Relaxed structures: F-43m BN(100) on Pm-3m BaSnO3(100)

10 cells of BN(100) on 4 of BaSnO3(100), with [02-1] along [010]; the film is strained by +2.1% and +2.1% in the plane and −1.0% along its normal. The learned potential PET-MAD placed the film on the substrate, for up to three pairs of terminations. DFT then relaxed up to 6 Å on each side of the interface, with the rest of the substrate held and the rest of the film rigid, and the same atoms of each slab alone.

The interface (B80Ba20N80O60Sn20), relaxed in r2SCAN+rVV10:
260
Lattice="8.2465 0 0 0 8.2465 0 0 0 48" pbc="T T F"
O 2.059 2.06 7.226
O 6.182 2.06 7.226
O 2.059 6.183 7.226
O 6.182 6.183 7.226
Ba 0.001 4.122 7.351
Ba 4.125 4.122 7.351
Ba 0.001 8.245 7.351
Ba 4.125 8.245 7.351
O 0 2.06 9.287
Sn 2.061 2.059 9.265
O 4.123 2.06 9.287
Sn 6.184 2.059 9.265
O 2.062 4.122 9.287
O 6.185 4.122 9.287
O 0 6.183 9.287
Sn 2.061 6.183 9.265
O 4.123 6.183 9.287
Sn 6.184 6.183 9.265
O 2.062 8.245 9.287
O 6.185 8.245 9.287
O 2.061 2.062 11.336
O 6.184 2.062 11.336
O 2.061 6.185 11.336
O 6.184 6.185 11.336
Ba 4.121 4.12 11.365
Ba 8.244 4.12 11.365
Ba 4.121 8.244 11.365
Ba 8.244 8.244 11.365
O 2.062 0 13.399
O 6.185 0 13.399
O 0 2.062 13.399
Sn 2.062 2.062 13.399
O 4.123 2.062 13.399
Sn 6.185 2.062 13.399
O 2.062 4.123 13.399
O 6.185 4.123 13.399
O 0 6.185 13.399
Sn 2.062 6.185 13.399
O 4.123 6.185 13.399
Sn 6.185 6.185 13.399
Ba 0 0 15.461
Ba 4.123 0 15.461
O 2.062 2.062 15.461
O 6.185 2.062 15.461
Ba 0 4.123 15.461
Ba 4.123 4.123 15.461
O 2.062 6.185 15.461
O 6.185 6.185 15.461
O 2.062 0 17.523
O 6.185 0 17.523
O 0 2.062 17.523
Sn 2.062 2.062 17.523
O 4.123 2.062 17.523
Sn 6.185 2.062 17.523
O 2.062 4.123 17.523
O 6.185 4.123 17.523
O 0 6.185 17.523
Sn 2.062 6.185 17.523
O 4.123 6.185 17.523
Sn 6.185 6.185 17.523
Ba 0 0 19.584
Ba 4.123 0 19.584
O 2.062 2.062 19.584
O 6.185 2.062 19.584
Ba 0 4.123 19.584
Ba 4.123 4.123 19.584
O 2.062 6.185 19.584
O 6.185 6.185 19.584
Sn 2.086 2.027 21.635
O 4.117 2.032 21.555
Sn 6.197 2.047 21.64
O 6.154 4.16 21.591
Sn 6.179 6.22 21.634
O 8.23 6.162 21.6
O 2.042 8.228 21.646
O 6.199 8.243 21.565
O 0.05 2.064 21.682
O 2.095 4.106 21.697
Sn 2.023 6.189 21.713
O 4.092 6.19 21.7
Ba 4.22 4.073 23.535
Ba 8.182 4.157 23.494
O 6.163 2.066 23.641
Ba 4.16 8.185 23.604
O 6.182 6.397 23.723
O 2.316 1.849 23.755
O 1.788 6.24 23.843
Ba 8.159 0.055 23.886
O 1.566 3.834 25.433
O 6.495 4.453 25.39
O 3.897 5.839 25.431
Sn 2.471 2.054 25.738
Sn 5.783 6.266 25.824
O 5.793 8.237 25.87
Sn 1.979 5.612 26.021
O 8.131 6.461 26.039
O 2.903 0.092 26.067
O 4.136 3.126 26.144
O 0.514 1.633 26.169
Sn 6.512 2.789 26.355
B 5.981 0.765 27.019
B 4.204 3.9 27.301
B 7.828 5.999 27.289
B 2.733 7.756 27.298
B 0.773 2.249 27.367
N 3.112 4.578 27.934
N 6.482 6.159 27.899
N 2.12 2.126 27.968
N 5.463 3.744 28.012
N 0.629 5.415 28.03
N 3.806 7.074 28.009
N 7.033 0.473 28.091
N 4.911 1.166 28.064
N 7.989 2.924 28.055
N 1.473 7.853 28.061
B 2.6 3.339 28.84
B 5.965 4.956 28.844
B 3.489 5.817 28.843
B 4.328 0.001 28.877
B 1.813 0.856 28.896
B 7.55 1.677 28.936
B 5.129 2.467 28.901
B 0.19 4.16 28.89
B 1.052 6.646 28.912
B 6.768 7.444 28.876
N 3.073 0.472 29.797
N 0.572 1.257 29.803
N 6.356 2.106 29.837
N 3.868 2.893 29.763
N 1.417 3.748 29.788
N 7.184 4.564 29.78
N 4.729 5.394 29.761
N 2.251 6.2 29.808
N 8.013 7.044 29.79
N 5.535 7.812 29.811
B 0.174 0.025 30.687
B 5.944 0.843 30.699
B 3.471 1.684 30.68
B 1.002 2.504 30.686
B 6.773 3.336 30.696
B 4.298 4.149 30.66
B 1.832 4.979 30.683
B 7.595 5.799 30.676
B 5.123 6.603 30.683
B 2.66 7.448 30.68
N 7.186 0.438 31.578
N 4.712 1.263 31.578
N 2.238 2.088 31.578
N 8.01 2.912 31.578
N 5.536 3.737 31.578
N 3.062 4.562 31.578
N 0.588 5.386 31.578
N 6.361 6.211 31.578
N 3.887 7.036 31.578
N 1.413 7.86 31.578
B 4.299 0.026 32.471
B 1.825 0.851 32.471
B 7.598 1.675 32.471
B 5.124 2.5 32.471
B 2.65 3.325 32.471
B 0.176 4.149 32.471
B 5.949 4.974 32.471
B 3.475 5.799 32.471
B 1.001 6.623 32.471
B 6.773 7.448 32.471
N 3.062 0.438 33.364
N 0.588 1.263 33.364
N 6.361 2.088 33.364
N 3.887 2.912 33.364
N 1.413 3.737 33.364
N 7.186 4.562 33.364
N 4.712 5.386 33.364
N 2.238 6.211 33.364
N 8.01 7.036 33.364
N 5.536 7.86 33.364
B 0.176 0.026 34.258
B 5.949 0.851 34.258
B 3.475 1.675 34.258
B 1.001 2.5 34.258
B 6.773 3.325 34.258
B 4.299 4.149 34.258
B 1.825 4.974 34.258
B 7.598 5.799 34.258
B 5.124 6.623 34.258
B 2.65 7.448 34.258
N 7.186 0.438 35.151
N 4.712 1.263 35.151
N 2.238 2.088 35.151
N 8.01 2.912 35.151
N 5.536 3.737 35.151
N 3.062 4.562 35.151
N 0.588 5.386 35.151
N 6.361 6.211 35.151
N 3.887 7.036 35.151
N 1.413 7.86 35.151
B 4.299 0.026 36.045
B 1.825 0.851 36.045
B 7.598 1.675 36.045
B 5.124 2.5 36.045
B 2.65 3.325 36.045
B 0.176 4.149 36.045
B 5.949 4.974 36.045
B 3.475 5.799 36.045
B 1.001 6.623 36.045
B 6.773 7.448 36.045
N 3.062 0.438 36.938
N 0.588 1.263 36.938
N 6.361 2.088 36.938
N 3.887 2.912 36.938
N 1.413 3.737 36.938
N 7.186 4.562 36.938
N 4.712 5.386 36.938
N 2.238 6.211 36.938
N 8.01 7.036 36.938
N 5.536 7.86 36.938
B 0.177 0.027 37.818
B 5.949 0.851 37.816
B 3.475 1.676 37.818
B 1.002 2.501 37.816
B 6.774 3.325 37.818
B 4.3 4.15 37.816
B 1.826 4.974 37.818
B 7.599 5.799 37.816
B 5.125 6.624 37.818
B 2.651 7.449 37.816
N 7.17 0.444 38.715
N 4.728 1.258 38.715
N 2.222 2.093 38.715
N 8.027 2.907 38.715
N 5.521 3.743 38.715
N 3.079 4.556 38.715
N 0.573 5.392 38.715
N 6.377 6.206 38.715
N 3.872 7.041 38.715
N 1.43 7.855 38.715
B 4.301 0.028 39.616
B 1.826 0.851 39.616
B 7.599 1.677 39.616
B 5.125 2.5 39.616
B 2.651 3.326 39.616
B 0.177 4.15 39.616
B 5.95 4.976 39.616
B 3.475 5.799 39.616
B 1.002 6.625 39.616
B 6.774 7.448 39.616
N 3.071 0.463 40.51
N 0.581 1.24 40.509
N 6.37 2.113 40.51
N 3.879 2.89 40.509
N 1.422 3.762 40.51
N 7.178 4.539 40.509
N 4.72 5.411 40.51
N 2.23 6.188 40.509
N 8.019 7.061 40.51
N 5.529 7.838 40.509
B 0.175 0.028 40.872
B 3.473 1.677 40.872
B 6.772 3.326 40.872
B 1.824 4.976 40.872
B 5.123 6.625 40.872
